Relaxed structures from a DFT study of these cases:
- HfCl4 adsorbed on a full inhibitor layer of ethanol (bound by EtOH → C2H5O* + ½ H2; 4.7 per nm²) on bare Cu(111)
- the reaction HfCl4 → HfCl3* + Cl* at a full inhibitor layer of ethanol (bound by EtOH → C2H5O* + ½ H2; 4.7 per nm²) on bare Cu(111)
- the reaction [C2H5O]* + HfCl4 → Cl* + [C2H5O]HfCl3 at a full inhibitor layer of ethanol (bound by EtOH → C2H5O* + ½ H2; 4.7 per nm²) on bare Cu(111)
- HfCl4 adsorbed on a full inhibitor layer of ethanol (bound by EtOH → C2H5O* + ½ H2; 4.7 per nm²), less one molecule per cell, on bare Cu(111)
- the reaction HfCl4 → HfCl3* + Cl* at a full inhibitor layer of ethanol (bound by EtOH → C2H5O* + ½ H2; 4.7 per nm²), less one molecule per cell, on bare Cu(111)

They can include metastable forms and reference structures, such as a clean host or a free molecule. Learned potentials proposed many of the starting structures, and made any amorphous part.

A slab (C14Cl4Cu108H35HfO7), relaxed in r2SCAN+rVV10 with the first 54 atoms held:
169
Lattice="13.0813 0 0 -6.5407 11.3288 0 0 0 27.5" pbc="T T F"
Cu 2.907 0 6
Cu 7.267 0 6
Cu 11.628 0 6
Cu 0.727 1.259 6
Cu 5.087 1.259 6
Cu 9.448 1.259 6
Cu -1.454 2.518 6
Cu 2.907 2.518 6
Cu 7.267 2.518 6
Cu 0.727 3.776 6
Cu 5.087 3.776 6
Cu 9.448 3.776 6
Cu -1.454 5.035 6
Cu 2.907 5.035 6
Cu 7.267 5.035 6
Cu -3.634 6.294 6
Cu 0.727 6.294 6
Cu 5.087 6.294 6
Cu -1.454 7.553 6
Cu 2.907 7.553 6
Cu 7.267 7.553 6
Cu -3.634 8.811 6
Cu 0.727 8.811 6
Cu 5.087 8.811 6
Cu -5.814 10.07 6
Cu -1.453 10.07 6
Cu 2.907 10.07 6
Cu 1.454 0 8.055
Cu 5.814 0 8.055
Cu 10.174 0 8.055
Cu -0.727 1.259 8.055
Cu 3.634 1.259 8.055
Cu 7.994 1.259 8.055
Cu 1.454 2.518 8.055
Cu 5.814 2.518 8.055
Cu 10.174 2.518 8.055
Cu -0.727 3.776 8.055
Cu 3.634 3.776 8.055
Cu 7.994 3.776 8.055
Cu -2.907 5.035 8.055
Cu 1.454 5.035 8.055
Cu 5.814 5.035 8.055
Cu -0.727 6.294 8.055
Cu 3.634 6.294 8.055
Cu 7.994 6.294 8.055
Cu -2.907 7.553 8.055
Cu 1.454 7.553 8.055
Cu 5.814 7.553 8.055
Cu -5.087 8.811 8.055
Cu -0.727 8.811 8.055
Cu 3.634 8.811 8.055
Cu -2.907 10.07 8.055
Cu 1.454 10.07 8.055
Cu 5.814 10.07 8.055
Cu 2.179 1.244 10.085
Cu 6.51 1.246 10.088
Cu 10.895 1.239 10.135
Cu -0.025 2.526 10.128
Cu 4.343 2.49 10.088
Cu 8.721 2.503 10.083
Cu 2.175 3.753 10.12
Cu 6.544 3.78 10.097
Cu 10.884 3.754 10.083
Cu 0 5.024 10.082
Cu 4.333 5.011 10.088
Cu 8.712 5.017 10.132
Cu -2.201 6.303 10.125
Cu 2.171 6.281 10.11
Cu 6.544 6.277 10.076
Cu 0.003 7.542 10.146
Cu 8.712 7.532 10.081
Cu 4.349 7.551 10.11
Cu -2.181 8.801 10.08
Cu 2.155 8.794 10.118
Cu 6.533 8.787 10.11
Cu -0.005 10.034 10.109
Cu -4.381 10.08 10.124
Cu 4.35 10.054 10.108
Cu -2.182 11.307 10.128
Cu 2.191 11.323 10.113
Cu 6.52 11.307 10.079
Cu 7.246 0.026 12.077
Cu 11.611 0.023 12.143
Cu 0.71 1.251 12.061
Cu 2.89 2.522 12.132
Cu 7.237 2.501 12.085
Cu 5.091 3.759 12.086
Cu 9.415 3.795 12.126
Cu -1.48 5.024 12.063
Cu 0.679 6.287 12.132
Cu 5.082 6.251 12.071
Cu 2.937 7.485 12.147
Cu 7.256 7.546 12.102
Cu -3.653 8.804 12.058
Cu -1.48 10.088 12.136
Cu 2.892 10.112 12.13
Cu 9.382 1.218 12.183
Cu 5.147 1.257 12.183
Cu -1.41 2.515 12.19
Cu 0.695 3.715 12.173
Cu 2.994 5.007 12.166
Cu 7.206 4.951 12.187
Cu -3.609 6.286 12.195
Cu -1.503 7.484 12.175
Cu 5.073 8.722 12.151
Cu 0.744 8.816 12.236
Cu -5.781 10.053 12.16
Cu -3.68 11.27 12.178
O 3.623 1.257 13.519
O 10.132 2.536 13.515
O 1.489 5.04 13.486
O 7.887 6.282 13.544
O -0.893 8.803 13.55
O 5.769 10.047 13.512
O 2.38 8.789 13.552
H 5.49 6.886 14.545
H -3.229 9.286 14.749
H 0.115 0.829 14.912
C 3.654 1.393 14.933
C 10.008 2.694 14.922
H 4.332 3.432 14.888
H 8.033 3.545 14.854
C 1.508 5.004 14.906
C 7.579 6.519 14.907
H -2.869 7.559 14.917
C -1.135 8.828 14.946
C 5.905 10.138 14.924
H -5.17 10.911 14.885
H 2.909 11.011 14.929
H 8.059 1.788 15.045
H 5.633 2.244 15.028
H 5.86 5.221 15.023
C 2.441 8.912 14.961
H 1.186 10.657 15.032
H -0.297 3.861 15.094
H -0.549 5.613 15.112
H 10.499 3.632 15.21
H 2.158 4.18 15.226
C 6.116 6.268 15.201
H 7.85 7.552 15.155
H 2.64 1.621 15.286
C 8.555 2.715 15.342
H 1.952 5.938 15.272
C -2.588 8.559 15.262
H 3.433 8.586 15.304
H 6.194 9.153 15.314
H -0.834 9.808 15.34
C -6.144 11.175 15.307
H 3.949 0.43 15.371
H 10.543 1.87 15.416
C 4.617 2.483 15.353
H -0.503 8.069 15.428
H 1.701 8.239 15.412
C 2.172 10.341 15.382
H 4.932 10.394 15.358
C 0.113 4.81 15.453
H 8.212 5.858 15.526
H 5.87 6.518 16.237
H -2.776 8.627 16.337
H 4.614 2.611 16.439
H 8.463 2.832 16.425
H -6.047 11.248 16.394
H 0.119 4.8 16.545
H 2.214 10.452 16.469
Cl -2.7 5.499 17.602
Cl 7.757 8.196 18.076
Cl 6.809 4.532 18.378
Hf 8.461 6.098 18.723
Cl 8.932 6.166 20.973

A slab (C14Cl4Cu108H35HfO7), relaxed in r2SCAN+rVV10 with the first 54 atoms held:
169
Lattice="13.0813 0 0 -6.5407 11.3288 0 0 0 27.5" pbc="T T F"
Cu 2.907 0 6
Cu 7.267 0 6
Cu 11.628 0 6
Cu 0.727 1.259 6
Cu 5.087 1.259 6
Cu 9.448 1.259 6
Cu -1.454 2.518 6
Cu 2.907 2.518 6
Cu 7.267 2.518 6
Cu 0.727 3.776 6
Cu 5.087 3.776 6
Cu 9.448 3.776 6
Cu -1.454 5.035 6
Cu 2.907 5.035 6
Cu 7.267 5.035 6
Cu -3.634 6.294 6
Cu 0.727 6.294 6
Cu 5.087 6.294 6
Cu -1.454 7.553 6
Cu 2.907 7.553 6
Cu 7.267 7.553 6
Cu -3.634 8.811 6
Cu 0.727 8.811 6
Cu 5.087 8.811 6
Cu -5.814 10.07 6
Cu -1.453 10.07 6
Cu 2.907 10.07 6
Cu 1.454 0 8.055
Cu 5.814 0 8.055
Cu 10.174 0 8.055
Cu -0.727 1.259 8.055
Cu 3.634 1.259 8.055
Cu 7.994 1.259 8.055
Cu 1.454 2.518 8.055
Cu 5.814 2.518 8.055
Cu 10.174 2.518 8.055
Cu -0.727 3.776 8.055
Cu 3.634 3.776 8.055
Cu 7.994 3.776 8.055
Cu -2.907 5.035 8.055
Cu 1.454 5.035 8.055
Cu 5.814 5.035 8.055
Cu -0.727 6.294 8.055
Cu 3.634 6.294 8.055
Cu 7.994 6.294 8.055
Cu -2.907 7.553 8.055
Cu 1.454 7.553 8.055
Cu 5.814 7.553 8.055
Cu -5.087 8.811 8.055
Cu -0.727 8.811 8.055
Cu 3.634 8.811 8.055
Cu -2.907 10.07 8.055
Cu 1.454 10.07 8.055
Cu 5.814 10.07 8.055
Cu 2.18 1.246 10.081
Cu 6.511 1.248 10.086
Cu 10.898 1.241 10.13
Cu -0.023 2.53 10.128
Cu 4.346 2.492 10.085
Cu 8.724 2.506 10.082
Cu 2.175 3.755 10.117
Cu 6.549 3.783 10.094
Cu 10.885 3.757 10.082
Cu 0.002 5.027 10.081
Cu 4.336 5.012 10.083
Cu 8.717 5.019 10.133
Cu -2.2 6.308 10.131
Cu 2.174 6.283 10.104
Cu 6.547 6.279 10.073
Cu 0.003 7.546 10.15
Cu 8.713 7.533 10.079
Cu 4.352 7.553 10.106
Cu -2.179 8.801 10.076
Cu 2.156 8.796 10.116
Cu 6.535 8.789 10.109
Cu -0.001 10.037 10.103
Cu -4.379 10.083 10.123
Cu 4.351 10.056 10.107
Cu -2.182 11.312 10.124
Cu 2.194 11.325 10.111
Cu 6.522 11.308 10.077
Cu 7.249 0.027 12.073
Cu 11.613 0.021 12.14
Cu 0.712 1.252 12.058
Cu 2.892 2.521 12.123
Cu 7.24 2.502 12.083
Cu 5.097 3.759 12.082
Cu 9.42 3.794 12.13
Cu -1.474 5.026 12.063
Cu 0.687 6.29 12.128
Cu 5.086 6.251 12.066
Cu 2.942 7.484 12.139
Cu 7.256 7.549 12.1
Cu 5.074 8.723 12.148
Cu -3.651 8.804 12.053
Cu -1.476 10.087 12.116
Cu 2.892 10.109 12.133
Cu 9.386 1.214 12.177
Cu 5.149 1.258 12.188
Cu -1.405 2.514 12.186
Cu 0.695 3.715 12.18
Cu 2.999 5.004 12.155
Cu 7.212 4.952 12.186
Cu -3.602 6.285 12.201
Cu -1.497 7.49 12.191
Cu 0.739 8.821 12.24
Cu -5.778 10.054 12.161
Cu -3.678 11.27 12.177
O 3.618 1.26 13.517
O 10.143 2.52 13.508
O 1.505 5.043 13.48
O 7.9 6.286 13.534
O 2.372 8.773 13.548
O 5.77 10.044 13.511
O -0.901 8.836 13.561
H 5.522 6.899 14.577
H -3.324 9.14 14.674
H 0.133 0.805 14.93
C 3.598 1.426 14.929
C 10.056 2.603 14.922
H 4.291 3.459 14.884
C 1.565 5.073 14.898
C 7.609 6.494 14.906
C -1.191 9.031 14.936
C 5.9 10.124 14.924
H -5.167 10.872 14.898
H 8.08 1.757 15.034
H 8.11 3.524 14.953
H 5.877 5.214 14.991
H -2.715 7.517 15.046
C 2.449 8.853 14.959
H 2.859 10.962 14.972
H 5.58 2.262 15.064
H -0.214 6.268 15.087
H 1.149 10.56 15.116
H 2.575 1.673 15.238
H -0.489 4.526 15.206
H 2.275 5.854 15.2
C 6.146 6.251 15.206
H 7.893 7.519 15.174
H -1.066 10.096 15.175
H 10.586 3.506 15.251
H 1.957 4.112 15.254
H 3.454 8.543 15.278
C -2.594 8.58 15.273
H 6.175 9.133 15.309
C -6.139 11.146 15.319
H 3.862 0.468 15.397
H 10.573 1.736 15.357
C 4.558 2.511 15.362
C 8.614 2.648 15.376
H 1.732 8.145 15.396
C 2.152 10.261 15.427
H 4.927 10.388 15.355
C 0.195 5.333 15.482
H 8.24 5.813 15.502
H -0.463 8.472 15.538
H 5.912 6.465 16.252
H -2.817 8.744 16.331
H 4.53 2.648 16.447
H -6.046 11.209 16.407
H 8.55 2.699 16.466
H 2.224 10.344 16.516
H 0.24 5.398 16.572
Cl -2.673 5.468 17.58
Cl 7.752 8.126 18.121
Cl 6.855 4.45 18.356
Hf 8.491 6.026 18.726
Cl 8.981 6.056 20.972

A slab (C14Cu108H35O7), relaxed in r2SCAN+rVV10 with the first 54 atoms held:
164
Lattice="13.0813 0 0 -6.5407 11.3288 0 0 0 25" pbc="T T F"
Cu 2.907 0 6
Cu 7.267 0 6
Cu 11.628 0 6
Cu 0.727 1.259 6
Cu 5.087 1.259 6
Cu 9.448 1.259 6
Cu -1.454 2.518 6
Cu 2.907 2.518 6
Cu 7.267 2.518 6
Cu 0.727 3.776 6
Cu 5.087 3.776 6
Cu 9.448 3.776 6
Cu -1.454 5.035 6
Cu 2.907 5.035 6
Cu 7.267 5.035 6
Cu -3.634 6.294 6
Cu 0.727 6.294 6
Cu 5.087 6.294 6
Cu -1.454 7.553 6
Cu 2.907 7.553 6
Cu 7.267 7.553 6
Cu -3.634 8.811 6
Cu 0.727 8.811 6
Cu 5.087 8.811 6
Cu -5.814 10.07 6
Cu -1.453 10.07 6
Cu 2.907 10.07 6
Cu 1.454 0 8.056
Cu 5.814 0 8.056
Cu 10.174 0 8.056
Cu -0.727 1.259 8.056
Cu 3.634 1.259 8.056
Cu 7.994 1.259 8.056
Cu 1.454 2.518 8.056
Cu 5.814 2.518 8.056
Cu 10.174 2.518 8.056
Cu -0.727 3.776 8.056
Cu 3.634 3.776 8.056
Cu 7.994 3.776 8.056
Cu -2.907 5.035 8.056
Cu 1.454 5.035 8.056
Cu 5.814 5.035 8.056
Cu -0.727 6.294 8.056
Cu 3.634 6.294 8.056
Cu 7.994 6.294 8.056
Cu -2.907 7.553 8.056
Cu 1.454 7.553 8.056
Cu 5.814 7.553 8.056
Cu -5.087 8.811 8.056
Cu -0.727 8.811 8.056
Cu 3.634 8.811 8.056
Cu -2.907 10.07 8.056
Cu 1.454 10.07 8.056
Cu 5.814 10.07 8.056
Cu 2.179 1.247 10.081
Cu 6.511 1.247 10.085
Cu 10.898 1.242 10.131
Cu -0.024 2.53 10.128
Cu 4.346 2.493 10.085
Cu 8.723 2.505 10.081
Cu 2.176 3.756 10.118
Cu 6.548 3.784 10.094
Cu 10.885 3.756 10.082
Cu 0.003 5.027 10.078
Cu 4.335 5.013 10.086
Cu 8.717 5.017 10.129
Cu -2.199 6.308 10.128
Cu 2.175 6.281 10.105
Cu 6.547 6.28 10.078
Cu 0.004 7.546 10.147
Cu 8.711 7.533 10.081
Cu 4.353 7.552 10.107
Cu -2.18 8.801 10.076
Cu 2.157 8.795 10.117
Cu 6.536 8.787 10.111
Cu -0.001 10.037 10.103
Cu -4.38 10.083 10.121
Cu 4.352 10.055 10.108
Cu -2.182 11.312 10.123
Cu 2.195 11.324 10.112
Cu 6.521 11.308 10.076
Cu 7.25 0.027 12.073
Cu 11.612 0.023 12.141
Cu 0.711 1.253 12.057
Cu 2.892 2.522 12.123
Cu 7.239 2.502 12.081
Cu 5.098 3.761 12.083
Cu 9.421 3.791 12.127
Cu -1.473 5.025 12.059
Cu 5.087 6.249 12.074
Cu 0.687 6.289 12.125
Cu 2.943 7.482 12.138
Cu 7.254 7.551 12.117
Cu -3.651 8.805 12.053
Cu -1.477 10.089 12.116
Cu 2.893 10.11 12.134
Cu 9.386 1.216 12.178
Cu 5.148 1.259 12.187
Cu -1.408 2.514 12.193
Cu 0.695 3.715 12.174
Cu 2.998 5.004 12.168
Cu 7.215 4.952 12.185
Cu -3.597 6.283 12.191
Cu -1.496 7.49 12.187
Cu 5.074 8.72 12.152
Cu 0.741 8.821 12.238
Cu -5.779 10.055 12.157
Cu -3.679 11.27 12.176
O 3.615 1.261 13.515
O 10.13 2.524 13.518
O 1.488 5.039 13.485
O 7.933 6.28 13.524
O 2.378 8.771 13.546
O 5.771 10.043 13.507
O -0.892 8.837 13.555
H -3.29 9.131 14.719
H 5.631 6.707 14.83
H 0.118 0.795 14.934
C 3.599 1.426 14.926
C 9.996 2.605 14.929
H 8.019 3.447 14.879
H 4.229 3.481 14.879
C 1.466 5.042 14.905
C 7.759 6.388 14.93
C -1.153 9.018 14.937
C 5.924 10.101 14.918
H -5.158 10.888 14.877
H 8.051 1.684 14.998
H 5.554 2.321 15.044
H -0.34 6.205 15.015
H -2.673 7.504 15.047
C 2.48 8.833 14.956
H 2.901 10.939 14.985
H -0.591 4.456 15.061
H 6.1 5.018 15.052
H 2.571 1.644 15.241
H 8.005 7.413 15.235
H -1.021 10.08 15.185
H 1.192 10.543 15.156
C 8.539 2.601 15.338
H 10.483 3.527 15.274
H 1.853 4.079 15.264
H 2.142 5.828 15.263
C 6.342 6.045 15.336
H 3.489 8.513 15.253
C -2.549 8.562 15.294
H 6.227 9.108 15.278
C -6.13 11.139 15.311
H 3.894 0.477 15.394
H 10.529 1.757 15.382
C 4.529 2.54 15.353
C 0.057 5.265 15.409
H 8.474 5.716 15.424
H 1.768 8.124 15.398
C 2.2 10.237 15.445
H 4.954 10.337 15.371
H -0.412 8.451 15.517
H 4.507 2.674 16.438
H 8.436 2.673 16.424
H 6.212 6.152 16.417
H -2.751 8.702 16.36
H -6.026 11.195 16.399
H 0.028 5.296 16.502
H 2.292 10.306 16.533

A slab (C14Cl4Cu108H35HfO7), relaxed in r2SCAN+rVV10 with the first 54 atoms held:
169
Lattice="13.0813 0 0 -6.5407 11.3288 0 0 0 27.5" pbc="T T F"
Cu 2.907 0 6
Cu 7.267 0 6
Cu 11.628 0 6
Cu 0.727 1.259 6
Cu 5.087 1.259 6
Cu 9.448 1.259 6
Cu -1.454 2.518 6
Cu 2.907 2.518 6
Cu 7.267 2.518 6
Cu 0.727 3.776 6
Cu 5.087 3.776 6
Cu 9.448 3.776 6
Cu -1.454 5.035 6
Cu 2.907 5.035 6
Cu 7.267 5.035 6
Cu -3.634 6.294 6
Cu 0.727 6.294 6
Cu 5.087 6.294 6
Cu -1.454 7.553 6
Cu 2.907 7.553 6
Cu 7.267 7.553 6
Cu -3.634 8.811 6
Cu 0.727 8.811 6
Cu 5.087 8.811 6
Cu -5.814 10.07 6
Cu -1.453 10.07 6
Cu 2.907 10.07 6
Cu 1.454 0 8.055
Cu 5.814 0 8.055
Cu 10.174 0 8.055
Cu -0.727 1.259 8.055
Cu 3.634 1.259 8.055
Cu 7.994 1.259 8.055
Cu 1.454 2.518 8.055
Cu 5.814 2.518 8.055
Cu 10.174 2.518 8.055
Cu -0.727 3.776 8.055
Cu 3.634 3.776 8.055
Cu 7.994 3.776 8.055
Cu -2.907 5.035 8.055
Cu 1.454 5.035 8.055
Cu 5.814 5.035 8.055
Cu -0.727 6.294 8.055
Cu 3.634 6.294 8.055
Cu 7.994 6.294 8.055
Cu -2.907 7.553 8.055
Cu 1.454 7.553 8.055
Cu 5.814 7.553 8.055
Cu -5.087 8.811 8.055
Cu -0.727 8.811 8.055
Cu 3.634 8.811 8.055
Cu -2.907 10.07 8.055
Cu 1.454 10.07 8.055
Cu 5.814 10.07 8.055
Cu 8.716 0.011 10.113
Cu 2.181 1.221 10.078
Cu 6.521 1.226 10.129
Cu 10.891 1.251 10.121
Cu -0.023 2.516 10.106
Cu 4.367 2.481 10.093
Cu 8.716 2.515 10.083
Cu 2.173 3.766 10.1
Cu 6.545 3.787 10.096
Cu 10.896 3.775 10.109
Cu -0.005 5.022 10.092
Cu 4.348 5.026 10.081
Cu 8.71 5.033 10.122
Cu -2.199 6.268 10.124
Cu 2.169 6.272 10.114
Cu 6.521 6.287 10.117
Cu 0.019 7.542 10.115
Cu 4.357 7.549 10.121
Cu 8.718 7.55 10.103
Cu -2.193 8.801 10.073
Cu 2.182 8.793 10.11
Cu 6.537 8.797 10.12
Cu -4.381 10.057 10.115
Cu 0.008 10.055 10.083
Cu 4.342 10.061 10.106
Cu -2.186 11.326 10.124
Cu 6.527 11.31 10.077
Cu 11.606 0.048 12.118
Cu 0.75 1.262 12.065
Cu 2.916 2.468 12.088
Cu 7.226 2.503 12.085
Cu 5.08 3.717 12.072
Cu 9.411 3.813 12.113
Cu 2.898 4.91 12.135
Cu 5.105 6.255 12.14
Cu -1.459 7.573 12.092
Cu 2.86 7.573 12.142
Cu 7.248 7.581 12.122
Cu -3.6 8.817 12.134
Cu -1.443 10.048 12.068
Cu -5.79 10.084 12.145
Cu 2.916 10.075 12.112
Cu 2.908 0.015 12.154
Cu 7.231 0.01 12.16
Cu 9.387 1.245 12.16
Cu -1.399 2.511 12.161
Cu 0.757 3.708 12.152
Cu 7.207 4.953 12.179
Cu -1.478 5.053 12.161
Cu -3.572 6.319 12.185
Cu 0.714 6.311 12.157
Cu 0.687 8.787 12.167
Cu 5.051 8.757 12.157
Cu 5.082 1.228 12.307
O 10.149 2.572 13.497
O 0.034 4.974 13.538
O 3.567 6.231 13.465
O 7.965 6.299 13.487
O 5.761 10.101 13.487
Cl 1.605 10.044 14.023
Cl -3.889 10.126 14.233
O 4.979 1.086 14.53
H 6.449 3.384 14.543
H 4 2.896 14.561
H 12.101 1.107 14.743
H 0.702 0.556 14.889
C 9.944 2.767 14.904
C 3.577 6.197 14.889
C 7.948 6.375 14.916
C 5.781 10.312 14.902
H 0.549 2.76 14.986
H 9.311 3.652 15.041
H 1.98 3.791 14.971
C 0.123 4.867 14.958
H -1.091 7.245 15.01
H 5.19 7.594 15.03
H 8.331 1.358 15.071
H -3.077 5.781 15.12
H -3.339 7.535 15.139
C 12.762 0.386 15.232
C 4.695 2.331 15.198
H 4.139 5.311 15.206
H 2.547 6.086 15.242
H 7.304 7.209 15.215
H 3.579 8.319 15.158
H 7.502 5.452 15.303
H 0.553 5.792 15.348
H 0.457 8.031 15.332
H 4.773 10.126 15.287
H 9.92 0.674 15.414
H 10.916 2.979 15.366
C 0.969 3.688 15.373
H -0.89 4.783 15.37
C 4.187 7.458 15.441
O -1.176 9.24 15.368
H 6.462 9.582 15.354
C 9.298 1.563 15.535
C 5.949 3.121 15.484
C -3.743 6.576 15.467
C -0.594 7.991 15.642
Hf -1.886 10.923 15.829
H 5.694 4.045 16.009
H 4.156 2.132 16.144
H 6.635 2.55 16.107
H 12.735 0.558 16.311
H 1.032 3.616 16.463
H 4.257 7.422 16.531
H 9.134 1.726 16.603
H -3.762 6.561 16.56
C -0.713 7.651 17.114
H -0.291 6.666 17.321
Cl 6.34 0.181 17.396
H -1.759 7.649 17.424
Cl -3.67 11.044 17.403
H -0.178 8.388 17.714

A slab (C14Cl4Cu108H35HfO7), relaxed in r2SCAN+rVV10 with the first 54 atoms held:
169
Lattice="13.0813 0 0 -6.5407 11.3288 0 0 0 27.5" pbc="T T F"
Cu 2.907 0 6
Cu 7.267 0 6
Cu 11.628 0 6
Cu 0.727 1.259 6
Cu 5.087 1.259 6
Cu 9.448 1.259 6
Cu -1.454 2.518 6
Cu 2.907 2.518 6
Cu 7.267 2.518 6
Cu 0.727 3.776 6
Cu 5.087 3.776 6
Cu 9.448 3.776 6
Cu -1.454 5.035 6
Cu 2.907 5.035 6
Cu 7.267 5.035 6
Cu -3.634 6.294 6
Cu 0.727 6.294 6
Cu 5.087 6.294 6
Cu -1.454 7.553 6
Cu 2.907 7.553 6
Cu 7.267 7.553 6
Cu -3.634 8.811 6
Cu 0.727 8.811 6
Cu 5.087 8.811 6
Cu -5.814 10.07 6
Cu -1.453 10.07 6
Cu 2.907 10.07 6
Cu 1.454 0 8.055
Cu 5.814 0 8.055
Cu 10.174 0 8.055
Cu -0.727 1.259 8.055
Cu 3.634 1.259 8.055
Cu 7.994 1.259 8.055
Cu 1.454 2.518 8.055
Cu 5.814 2.518 8.055
Cu 10.174 2.518 8.055
Cu -0.727 3.776 8.055
Cu 3.634 3.776 8.055
Cu 7.994 3.776 8.055
Cu -2.907 5.035 8.055
Cu 1.454 5.035 8.055
Cu 5.814 5.035 8.055
Cu -0.727 6.294 8.055
Cu 3.634 6.294 8.055
Cu 7.994 6.294 8.055
Cu -2.907 7.553 8.055
Cu 1.454 7.553 8.055
Cu 5.814 7.553 8.055
Cu -5.087 8.811 8.055
Cu -0.727 8.811 8.055
Cu 3.634 8.811 8.055
Cu -2.907 10.07 8.055
Cu 1.454 10.07 8.055
Cu 5.814 10.07 8.055
Cu 2.186 1.244 10.085
Cu 6.513 1.248 10.09
Cu 10.897 1.232 10.122
Cu -0.018 2.521 10.122
Cu 4.347 2.5 10.089
Cu 8.728 2.503 10.091
Cu 2.173 3.76 10.122
Cu 6.533 3.763 10.065
Cu 10.886 3.759 10.107
Cu -0.02 5.021 10.098
Cu 4.329 5.016 10.103
Cu 8.728 5.006 10.122
Cu -2.186 6.294 10.114
Cu 2.177 6.277 10.1
Cu 6.531 6.277 10.059
Cu -0.011 7.545 10.145
Cu 4.353 7.546 10.116
Cu 8.723 7.521 10.093
Cu -2.188 8.797 10.094
Cu 2.153 8.786 10.117
Cu 6.529 8.796 10.089
Cu -0.009 10.037 10.108
Cu 4.352 10.044 10.117
Cu -4.376 10.08 10.125
Cu -2.183 11.313 10.128
Cu 2.192 11.316 10.111
Cu 6.522 11.302 10.081
Cu 7.244 0.03 12.072
Cu 11.613 0.01 12.143
Cu 0.722 1.24 12.056
Cu 2.896 2.525 12.125
Cu 7.235 2.527 12.089
Cu 5.112 3.781 12.097
Cu -1.469 5.008 12.111
Cu 7.234 5.013 12.105
Cu 5.118 6.246 12.109
Cu 0.701 6.307 12.095
Cu 2.959 7.475 12.145
Cu 7.261 7.492 12.09
Cu -3.689 8.789 12.084
Cu -5.784 10.037 12.147
Cu -1.495 10.107 12.138
Cu 2.893 10.099 12.134
Cu 9.38 1.207 12.17
Cu 5.144 1.279 12.174
Cu -1.4 2.491 12.163
Cu 0.704 3.71 12.168
Cu 9.371 3.785 12.175
Cu 2.994 5.008 12.2
Cu 9.376 6.289 12.187
Cu -1.524 7.51 12.17
Cu 5.1 8.703 12.169
Cu 0.733 8.823 12.234
Cu -3.678 11.277 12.189
O 3.657 1.318 13.538
O 10.195 2.469 13.49
O 1.408 5.073 13.485
O -0.915 8.839 13.545
O 2.359 8.76 13.533
O 5.784 10.046 13.507
Cl -2.41 5.747 14.097
H 6.766 5.186 14.587
H -5.249 11.272 14.733
H -3.316 8.443 14.799
H -2.88 10.162 14.795
H -0.18 0.905 14.941
C 3.794 1.684 14.91
H 5.917 1.966 14.853
C 10.161 2.449 14.915
H -0.261 3.574 14.925
C 1.177 5.155 14.893
H 4.387 5.823 14.886
C -1.198 8.822 14.941
C 2.357 8.848 14.95
C 6.045 10.1 14.906
H 8.134 1.746 15.018
H 3.586 2.759 15.009
H 1.239 10.684 14.971
H 2.989 10.9 14.993
H 8.313 3.51 15.069
H 0.436 5.942 15.079
H 1.393 3.039 15.246
H 5.446 7.207 15.153
C -2.636 9.187 15.229
H 6.583 9.188 15.194
H 5.423 0.33 15.305
H 10.627 1.517 15.261
H 10.756 3.288 15.288
H -0.984 7.82 15.329
H 1.55 8.217 15.343
H 3.306 8.451 15.33
C -6.211 11.318 15.254
C 5.184 1.389 15.422
C 8.741 2.565 15.411
C 0.672 3.837 15.429
H 2.114 5.451 15.381
H -0.523 9.528 15.439
H 5.09 10.112 15.445
C 2.172 10.285 15.381
H 3.038 1.145 15.495
C 6.336 5.301 15.592
C 5.152 6.234 15.553
H 6.054 4.307 15.955
H 0.517 0.039 16.33
H -2.811 9.235 16.306
O 7.351 5.802 16.444
H 5.274 1.65 16.48
H 8.704 2.538 16.503
H 0.479 3.9 16.503
H 4.722 6.369 16.548
H 2.145 10.379 16.47
Cl -2.456 6.091 17.592
Hf 8.343 6.483 17.861
Cl 7.843 8.752 18.071
Cl 7.614 5.379 19.766
